Relaxed structures from a DFT study of gaseous Mg(iPr-amd); name: (N,N'-diisopropylacetamidinato)magnesium

They can include metastable forms and fragments. An ion may have rearranged or come apart. Learned potentials proposed many of the starting structures.

The neutral form of Mg(iPr-amd) (8 C, 17 H, 1 Mg and 2 N atoms, doublet), relaxed in ωB97X-D3(BJ):
28
pbc="F F F"
Mg -1.992 -0.51 1.027
C -0.813 2.935 -1.01
C -0.438 2.399 0.376
C -1.251 3.092 1.469
N -0.664 0.969 0.473
C 0.152 0.046 -0.029
C 1.471 0.365 -0.698
N -0.294 -1.203 0.091
C 0.471 -2.368 -0.318
C 1.353 -2.878 0.827
C -0.5 -3.453 -0.785
H -0.219 2.451 -1.8
H -1.877 2.729 -1.216
H -0.651 4.023 -1.077
H 0.628 2.634 0.562
H -0.963 2.72 2.464
H -2.327 2.892 1.329
H -1.101 4.183 1.447
H 1.403 0.14 -1.774
H 2.275 -0.257 -0.282
H 1.748 1.419 -0.584
H 1.125 -2.117 -1.173
H 1.937 -3.762 0.522
H 0.724 -3.16 1.688
H 2.056 -2.102 1.168
H 0.038 -4.359 -1.106
H -1.112 -3.093 -1.626
H -1.181 -3.733 0.037

The cation of Mg(iPr-amd) (8 C, 17 H, 1 Mg and 2 N atoms, charge +1, singlet), relaxed in ωB97X-D3(BJ):
28
pbc="F F F"
Mg -0.048 1.867 1.019
C 0.262 -1.89 2.604
C -0.924 -1.108 2.04
C -1.783 -0.506 3.15
N -0.477 -0.018 1.175
C -0.043 -0.151 -0.086
C -0.015 -1.463 -0.82
N 0.39 0.986 -0.651
C 0.852 1.107 -2.032
C -0.316 1.401 -2.976
C 1.913 2.203 -2.091
H 0.907 -1.229 3.207
H -0.084 -2.711 3.252
H 0.877 -2.328 1.804
H -1.564 -1.791 1.455
H -2.164 -1.288 3.822
H -1.186 0.193 3.762
H -2.647 0.034 2.732
H 1.031 -1.786 -0.94
H -0.445 -1.348 -1.824
H -0.562 -2.245 -0.284
H 1.328 0.159 -2.334
H -1.086 0.616 -2.927
H 0.031 1.473 -4.018
H -0.792 2.36 -2.71
H 1.482 3.172 -1.785
H 2.299 2.324 -3.114
H 2.762 1.968 -1.43

The anion of Mg(iPr-amd) (8 C, 17 H, 1 Mg and 2 N atoms, charge -1, singlet), relaxed in ωB97X-D3(BJ):
28
pbc="F F F"
Mg -1.601 -0.591 1.804
C 0.795 2.884 1.135
C 1.219 1.465 1.544
C 1.404 1.377 3.06
N 0.239 0.482 1.144
C 0.129 0.01 -0.088
C 1.102 0.353 -1.21
N -0.909 -0.789 -0.287
C -1.138 -1.487 -1.531
C -0.468 -2.87 -1.518
C -2.647 -1.625 -1.751
H 0.69 2.966 0.04
H -0.184 3.118 1.583
H 1.527 3.642 1.469
H 2.21 1.262 1.084
H 1.732 0.366 3.348
H 0.444 1.565 3.568
H 2.148 2.11 3.419
H 0.587 0.946 -1.983
H 1.477 -0.561 -1.692
H 1.96 0.933 -0.85
H -0.73 -0.922 -2.395
H -0.654 -3.424 -2.456
H -0.863 -3.461 -0.675
H 0.621 -2.781 -1.378
H -2.872 -2.173 -2.682
H -3.12 -0.632 -1.798
H -3.1 -2.164 -0.903
